Relaxed crystal structures

ZnAlSbSe (Pmn21), relaxed in r2SCAN+rVV10:
{"group": "Pmn2_1", "cell": {"a": 4.21, "b": 8.32, "c": 5.867}, "sites": [["Al", "2a", 0, 0.1378, 0], ["Sb", "2a", 0, 0.8665, 0.7655], ["Zn", "2a", 0, 0.6234, 0.0407], ["Se", "2a", 0, 0.3865, 0.7786]]}

MgGaSbSe (Pmn21), relaxed in r2SCAN+rVV10:
{"group": "Pmn2_1", "cell": {"a": 4.268, "b": 8.513, "c": 6.072}, "sites": [["Ga", "2a", 0, 0.1181, 0], ["Sb", "2a", 0, 0.8674, 0.7502], ["Mg", "2a", 0, 0.616, 0.0494], ["Se", "2a", 0, 0.3738, 0.7907]]}

MgInSbSe (Pmn21), relaxed in r2SCAN+rVV10:
{"group": "Pmn2_1", "cell": {"a": 4.452, "b": 8.819, "c": 6.206}, "sites": [["In", "2a", 0, 0.1215, 0], ["Sb", "2a", 0, 0.852, 0.7659], ["Mg", "2a", 0, 0.6045, 0.0508], ["Se", "2a", 0, 0.3849, 0.7722]]}

Mg2InSbSe2 (Imm2), relaxed in r2SCAN:
{"group": "Imm2", "cell": {"a": 4.437, "b": 13.161, "c": 6.082}, "sites": [["In", "2a", 0, 0, 0], ["Sb", "2b", 0, 0.5, 0.7665], ["Mg", "4d", 0, 0.3234, 0.019], ["Se", "4d", 0, 0.1697, 0.7503]]}

MgGaSbSe (Pmm2), relaxed in r2SCAN+rVV10:
{"group": "Pmm2", "cell": {"a": 4.267, "b": 12.765, "c": 6.052}, "sites": [["Ga", "1a", 0, 0, 0], ["Sb", "1c", 0.5, 0, 0.2566], ["Ga", "2h", 0.5, 0.1644, 0.5257], ["Sb", "2g", 0, 0.1743, 0.7746], ["Mg", "2g", 0, 0.3396, 0.0729], ["Se", "2h", 0.5, 0.3374, 0.316], ["Mg", "1d", 0.5, 0.5, 0.5792], ["Se", "1b", 0, 0.5, 0.8178]]}

Mg2Ga2Sb2TeSe (Pm), relaxed in r2SCAN+rVV10:
{"group": "Pm", "cell": {"a": 6.196, "b": 4.322, "c": 8.728, "beta": 90.16}, "sites": [["Ga", "1a", 0, 0, 0.108], ["Ga", "1b", 0.5017, 0.5, 0.8873], ["Sb", "1a", 0.7435, 0, 0.8694], ["Sb", "1b", 0.2436, 0.5, 0.1262], ["Mg", "1a", 0.0516, 0, 0.6357], ["Mg", "1b", 0.5081, 0.5, 0.3895], ["Te", "1a", 0.7871, 0, 0.3766], ["Se", "1b", 0.2838, 0.5, 0.6404]]}

Mg4InGa3Sb4Se4 (Pm), relaxed in r2SCAN+rVV10:
{"group": "Pm", "cell": {"a": 6.113, "b": 8.628, "c": 8.58, "beta": 89.93}, "sites": [["In", "1a", 0, 0, 0.122], ["Ga", "1b", 0.0025, 0.5, 0.1214], ["Ga", "2c", 0.5011, 0.254, 0.8836], ["Sb", "1a", 0.7359, 0, 0.861], ["Sb", "1b", 0.7561, 0.5, 0.8698], ["Sb", "2c", 0.2637, 0.2604, 0.1382], ["Mg", "1a", 0.0501, 0, 0.6222], ["Mg", "1b", 0.0498, 0.5, 0.6182], ["Mg", "2c", 0.5507, 0.2534, 0.3939], ["Se", "1a", 0.7775, 0, 0.3921], ["Se", "1b", 0.7949, 0.5, 0.3775], ["Se", "2c", 0.2865, 0.2516, 0.6316]]}

Zn2GaSbSe2 (Imm2), relaxed in r2SCAN:
{"group": "Imm2", "cell": {"a": 4.162, "b": 12.369, "c": 5.798}, "sites": [["Ga", "2a", 0, 0, 0], ["Sb", "2b", 0, 0.5, 0.7624], ["Zn", "4d", 0, 0.3289, 0.02], ["Se", "4d", 0, 0.1677, 0.7642]]}

Mg2CdGa2Sb2Se3 (Imm2), relaxed in r2SCAN:
{"group": "Imm2", "cell": {"a": 4.291, "b": 21.434, "c": 6.102}, "sites": [["Cd", "2a", 0, 0, 0], ["Se", "2b", 0, 0.5, 0.7561], ["Se", "4d", 0, 0.0999, 0.7331], ["Ga", "4d", 0, 0.2015, 0.9432], ["Sb", "4d", 0, 0.3014, 0.6929], ["Mg", "4d", 0, 0.4006, -0.0074]]}

Mg3Ga2Sb2TeSe2 (Imm2), relaxed in r2SCAN+rVV10:
{"group": "Imm2", "cell": {"a": 4.317, "b": 21.65, "c": 6.128}, "sites": [["Mg", "2a", 0, 0, 0], ["Te", "2b", 0, 0.5, 0.7763], ["Se", "4d", 0, 0.1009, 0.7677], ["Ga", "4d", 0, 0.2011, 0.9793], ["Sb", "4d", 0, 0.2989, 0.726], ["Mg", "4d", 0, 0.3946, 0.0321]]}

Mg4InGa3Sb4Se4 (Pm), relaxed in r2SCAN+rVV10:
{"group": "Pm", "cell": {"a": 6.089, "b": 4.309, "c": 17.153, "beta": 90.08}, "sites": [["Ga", "1a", 0, 0, 0.064], ["Sb", "1a", 0.767, 0, 0.1925], ["Mg", "1a", 0.0662, 0, 0.3164], ["Se", "1a", 0.8126, 0, 0.4367], ["Mg", "1a", 0.0763, 0, 0.5549], ["Se", "1a", 0.8072, 0, 0.671], ["In", "1a", 0.0235, 0, 0.8089], ["Sb", "1a", 0.7488, 0, 0.9393], ["Ga", "1b", 0.5, 0.5, 0.9386], ["Sb", "1b", 0.3043, 0.5, 0.8022], ["Mg", "1b", 0.571, 0.5, 0.6698], ["Se", "1b", 0.3131, 0.5, 0.55], ["Mg", "1b", 0.5749, 0.5, 0.4311], ["Se", "1b", 0.3074, 0.5, 0.3124], ["Ga", "1b", 0.5204, 0.5, 0.1855], ["Sb", "1b", 0.2503, 0.5, 0.0645]]}

Mg4InGa3Sb4Se4 (P3m1), relaxed in r2SCAN+rVV10:
{"group": "P3m1", "cell": {"a": 4.313, "c": 28.066}, "sites": [["Sb", "1a", 0, 0, 0], ["Ga", "1b", "1/3", "2/3", 0.031], ["Sb", "1b", "1/3", "2/3", 0.1264], ["Ga", "1c", "2/3", "1/3", 0.1568], ["Sb", "1c", "2/3", "1/3", 0.2524], ["Ga", "1a", 0, 0, 0.2829], ["Sb", "1a", 0, 0, 0.3784], ["In", "1b", "1/3", "2/3", 0.4172], ["Se", "1b", "1/3", "2/3", 0.5125], ["Mg", "1c", "2/3", "1/3", 0.5407], ["Se", "1c", "2/3", "1/3", 0.6312], ["Mg", "1b", "1/3", "2/3", 0.6604], ["Se", "1b", "1/3", "2/3", 0.7508], ["Mg", "1c", "2/3", "1/3", 0.7796], ["Se", "1c", "2/3", "1/3", 0.8702], ["Mg", "1a", 0, 0, 0.8996]]}
